Relaxed surfaces of MgGeTeO6 (P-31c)

Miller indices refer to the conventional cell with roughly a = 5.0 Å, c = 9.2 Å. A slab's termination, or an adsorbate's site, needn't be the most stable one. Unless it was free, the lattice is the bulk crystal's, which may come from another functional.

A (0001) slab (4 Ge, 4 Mg, 24 O and 4 Te atoms), relaxed in r2SCAN:
36
Lattice="4.9691 0 0 0 8.6068 0 0 0 23.4156" pbc="T T F"
Mg 0.018 8.601 7.909
O 1.545 5.996 8.334
O 4.008 7.022 8.338
O 1.88 8.603 8.332
O 4.043 1.596 8.354
O 1.514 2.652 8.356
O 4.338 4.272 8.369
Ge 0.012 2.905 9.397
Te 0.013 5.699 9.396
Ge 2.465 7.139 9.436
Te 2.465 1.475 9.463
O 3.219 8.587 10.431
O 0.826 1.493 10.475
O 3.398 2.795 10.478
O 0.751 4.286 10.493
O 3.358 5.844 10.457
O 0.855 7.123 10.453
Mg 2.499 4.329 11.676
Mg 4.955 8.581 11.74
O 1.734 0.017 12.922
O 4.056 1.508 12.938
O 1.658 2.811 12.941
O 4.234 4.323 12.985
O 1.629 5.787 12.963
O 4.096 7.066 12.959
Ge 2.472 1.398 14.019
Te 0.02 2.829 13.952
Ge 0.02 5.772 13.98
Te 2.472 7.211 14.02
O 3.116 0.031 15.046
O 0.971 1.652 15.06
O 3.41 2.707 15.061
O 0.604 4.307 15.084
O 3.445 5.888 15.077
O 0.94 6.914 15.082
Mg 2.467 4.309 15.507

A (0001) slab with H added as an adsorbate (4 Ge, 1 H, 4 Mg, 24 O and 4 Te atoms, net moment 1 μB), relaxed in r2SCAN with the first 19 atoms held:
37
Lattice="4.9691 0 0 0 8.6068 0 0 0 23.4156" pbc="T T F"
Mg 0.018 8.601 6.659
O 4.043 1.596 7.104
O 1.514 2.652 7.106
O 4.338 4.272 7.119
O 1.545 5.996 7.084
O 4.008 7.022 7.088
O 1.88 8.603 7.082
Ge 0.012 2.905 8.147
Te 0.013 5.699 8.146
Te 2.465 1.475 8.213
Ge 2.465 7.139 8.186
O 0.826 1.493 9.225
O 3.398 2.795 9.228
O 0.751 4.286 9.243
O 3.358 5.844 9.207
O 0.855 7.123 9.203
O 3.219 8.587 9.181
Mg 2.499 4.329 10.426
Mg 4.955 8.581 10.49
O 1.667 0.153 11.711
O 3.999 1.501 11.742
O 1.597 2.837 11.719
O 4.205 4.321 11.744
O 1.635 5.665 11.744
O 4.273 7.043 11.672
Te 4.928 2.852 12.725
Te 2.478 7.166 12.706
Ge 2.395 1.467 12.768
Ge 0.031 5.758 12.758
O 0.875 1.624 13.831
O 3.332 2.772 13.821
O 0.576 4.277 13.874
O 3.506 5.891 13.876
O 0.976 6.869 13.886
O 3.102 0.208 14.019
H 4.074 0.26 14.094
Mg 2.429 4.395 14.287

A (0001) slab with H added as an adsorbate (4 Ge, 1 H, 4 Mg, 24 O and 4 Te atoms, net moment 1 μB), relaxed in r2SCAN with the first 19 atoms held:
37
Lattice="4.9691 0 0 0 8.6068 0 0 0 23.4156" pbc="T T F"
Mg 0.018 8.601 6.659
O 4.043 1.596 7.104
O 1.514 2.652 7.106
O 4.338 4.272 7.119
O 1.545 5.996 7.084
O 4.008 7.022 7.088
O 1.88 8.603 7.082
Ge 0.012 2.905 8.147
Te 0.013 5.699 8.146
Te 2.465 1.475 8.213
Ge 2.465 7.139 8.186
O 0.826 1.493 9.225
O 3.398 2.795 9.228
O 0.751 4.286 9.243
O 3.358 5.844 9.207
O 0.855 7.123 9.203
O 3.219 8.587 9.181
Mg 2.499 4.329 10.426
Mg 4.955 8.581 10.49
O 1.7 0.034 11.719
O 4.02 1.336 11.696
O 4.012 7.139 11.738
O 1.896 2.907 11.796
O 4.042 4.523 11.86
O 1.583 5.726 11.867
Te 4.957 2.712 12.64
Ge 4.892 5.891 12.791
Ge 2.49 1.393 12.866
Te 2.416 7.267 12.862
Mg 2.502 4.303 13.304
O 0.97 1.636 13.831
O 0.829 7.066 13.844
O 3.095 0.04 13.902
O 3.45 2.68 13.869
O 3.376 5.95 13.914
O 0.657 4.451 14.001
H 0.338 4.477 14.912

A (0001) slab (4 Ge, 4 Mg, 24 O and 4 Te atoms), relaxed in HSE06+D4 with the first 19 atoms held:
36
Lattice="4.9691 0 0 0 8.6068 0 0 0 23.4156" pbc="T T F"
Mg 0.018 8.601 6.659
O 4.043 1.596 7.104
O 1.514 2.652 7.106
O 4.338 4.272 7.119
O 1.545 5.996 7.084
O 4.008 7.022 7.088
O 1.88 8.603 7.082
Ge 0.012 2.905 8.147
Te 0.013 5.699 8.146
Te 2.465 1.475 8.213
Ge 2.465 7.139 8.186
O 0.826 1.493 9.225
O 3.398 2.795 9.228
O 0.751 4.286 9.243
O 3.358 5.844 9.207
O 0.855 7.123 9.203
O 3.219 8.587 9.181
Mg 2.499 4.329 10.426
Mg 4.955 8.581 10.49
O 1.735 0.012 11.647
O 4.059 1.512 11.662
O 1.654 2.813 11.664
O 4.236 4.318 11.706
O 1.633 5.791 11.684
O 4.09 7.066 11.681
Ge 2.472 1.397 12.729
Te 0.02 2.83 12.66
Ge 0.02 5.772 12.686
Te 2.472 7.21 12.728
O 3.109 0.026 13.746
O 0.973 1.661 13.758
O 3.416 2.709 13.759
O 0.605 4.304 13.777
O 3.442 5.889 13.773
O 0.945 6.909 13.779
Mg 2.466 4.308 14.176

A (0001) slab with H added as an adsorbate (4 Ge, 1 H, 4 Mg, 24 O and 4 Te atoms, net moment 1 μB), relaxed in HSE06+D4 with the first 19 atoms held:
37
Lattice="4.9691 0 0 0 8.6068 0 0 0 23.4156" pbc="T T F"
Mg 0.018 8.601 6.659
O 4.043 1.596 7.104
O 1.514 2.652 7.106
O 4.338 4.272 7.119
O 1.545 5.996 7.084
O 4.008 7.022 7.088
O 1.88 8.603 7.082
Ge 0.012 2.905 8.147
Te 0.013 5.699 8.146
Te 2.465 1.475 8.213
Ge 2.465 7.139 8.186
O 0.826 1.493 9.225
O 3.398 2.795 9.228
O 0.751 4.286 9.243
O 3.358 5.844 9.207
O 0.855 7.123 9.203
O 3.219 8.587 9.181
Mg 2.499 4.329 10.426
Mg 4.955 8.581 10.49
O 4.268 7.043 11.646
O 1.669 0.15 11.687
O 4.001 1.508 11.711
O 1.592 2.839 11.69
O 4.206 4.317 11.713
O 1.637 5.667 11.717
Ge 2.394 1.469 12.726
Te 4.926 2.853 12.682
Ge 0.031 5.757 12.714
Te 2.478 7.163 12.665
O 0.875 1.635 13.778
O 3.336 2.772 13.767
O 0.574 4.275 13.819
O 3.5 5.892 13.82
O 0.982 6.863 13.831
O 3.095 0.203 13.96
H 4.059 0.259 14.068
Mg 2.427 4.392 14.207
